Relaxed structures: Au(001) on BaO(110) (rock salt structure)

The metal film is strained to fit the substrate, and the learned potential PET-MAD placed it. DFT then relaxed the substrate's upper half and the film's two nearest planes, with the rest of the film rigid.

The interface (32 Au, 15 Ba and 15 O atoms), relaxed in r2SCAN+rVV10:
62
Lattice="0 5.5177 0 -11.7049 0 0 0 0 27.9306" pbc="T T F"
Ba -9.755 2.82 5.5
Ba -5.854 2.82 5.5
Ba -1.952 2.82 5.5
O -9.755 5.201 5.7
O -5.854 5.201 5.7
O -1.952 5.201 5.7
O -7.805 2.745 7.235
O -3.903 2.745 7.235
O -0.002 2.745 7.235
Ba -7.805 0.008 7.325
Ba -3.903 0.008 7.325
Ba -0.001 0.008 7.325
O -9.754 0 9.32
O -5.853 0 9.32
O -1.951 0 9.32
Ba -9.754 2.759 9.32
Ba -5.853 2.759 9.32
Ba -1.951 2.759 9.32
Ba -7.775 0.005 11.294
Ba -3.918 0.011 11.304
Ba -0.002 0.023 11.278
O -7.837 2.743 11.323
O -3.855 2.749 11.332
O -11.7 2.779 11.344
O -5.849 5.24 12.834
O -1.902 0.011 13.141
Ba -9.707 2.794 13.104
Ba -1.977 2.811 13.113
O -9.796 5.513 13.115
Ba -5.849 2.796 13.226
Au -10.03 0.091 15.253
Au -1.839 0.117 15.302
Au -7.348 5.18 16.035
Au -4.509 5.159 16.024
Au -7.46 2.41 16.154
Au -4.331 2.389 16.164
Au -10.335 2.872 16.154
Au -1.459 2.879 16.167
Au -0.019 0.727 17.331
Au -9.031 1.035 18.107
Au -2.727 1.007 18.075
Au -5.899 1.029 18.201
Au -8.809 3.842 18.238
Au -5.903 3.794 18.175
Au -3.002 3.824 18.244
Au -0.047 3.754 18.357
Au -10.29 2.401 20.306
Au -7.364 2.401 20.306
Au -4.438 2.401 20.306
Au -1.512 2.401 20.306
Au -10.29 5.16 20.306
Au -7.364 5.16 20.306
Au -4.438 5.16 20.306
Au -1.512 5.16 20.306
Au -8.827 1.022 22.356
Au -5.901 1.022 22.356
Au -2.975 1.022 22.356
Au -0.049 1.022 22.356
Au -8.827 3.78 22.356
Au -5.901 3.78 22.356
Au -2.975 3.78 22.356
Au -0.049 3.78 22.356

The substrate's slab alone (15 Ba and 15 O atoms), relaxed in r2SCAN+rVV10:
30
Lattice="0 5.5177 0 -11.7049 0 0 0 0 27.9306" pbc="T T F"
Ba -9.755 2.82 5.5
Ba -5.854 2.82 5.5
Ba -1.952 2.82 5.5
O -9.755 5.201 5.7
O -5.854 5.201 5.7
O -1.952 5.201 5.7
O -7.805 2.745 7.235
O -3.903 2.745 7.235
O -0.002 2.745 7.235
Ba -7.805 0.008 7.325
Ba -3.903 0.008 7.325
Ba -0.001 0.008 7.325
O -9.754 0 9.32
O -5.853 0 9.32
O -1.951 0 9.32
Ba -9.754 2.759 9.32
Ba -5.853 2.759 9.32
Ba -1.951 2.759 9.32
Ba -7.805 0.009 11.316
Ba -3.903 0.009 11.316
Ba -0.001 0.009 11.316
O -7.805 2.746 11.406
O -3.903 2.746 11.406
O -0.002 2.746 11.406
O -9.756 5.2 12.94
O -5.854 5.2 12.94
O -1.953 5.2 12.94
Ba -9.756 2.821 13.139
Ba -5.854 2.821 13.139
Ba -1.953 2.821 13.139

The strained film alone (32 Au atoms), relaxed in r2SCAN+rVV10:
32
Lattice="0 5.5177 0 -11.7049 0 0 0 0 27.9306" pbc="T T F"
Au -10.009 1.961 15.159
Au -7.083 1.961 15.159
Au -4.157 1.961 15.159
Au -1.231 1.961 15.159
Au -10.009 4.72 15.159
Au -7.083 4.72 15.159
Au -4.157 4.72 15.159
Au -1.231 4.72 15.159
Au -11.47 0.583 17.252
Au -8.543 0.583 17.252
Au -5.617 0.583 17.252
Au -2.691 0.583 17.252
Au -11.47 3.342 17.252
Au -8.543 3.342 17.252
Au -5.617 3.342 17.252
Au -2.691 3.342 17.252
Au -10.002 1.968 19.361
Au -7.076 1.968 19.361
Au -4.149 1.968 19.361
Au -1.223 1.968 19.361
Au -10.002 4.727 19.361
Au -7.076 4.727 19.361
Au -4.149 4.727 19.361
Au -1.223 4.727 19.361
Au -11.465 0.588 21.411
Au -8.539 0.588 21.411
Au -5.612 0.588 21.411
Au -2.686 0.588 21.411
Au -11.465 3.347 21.411
Au -8.539 3.347 21.411
Au -5.612 3.347 21.411
Au -2.686 3.347 21.411
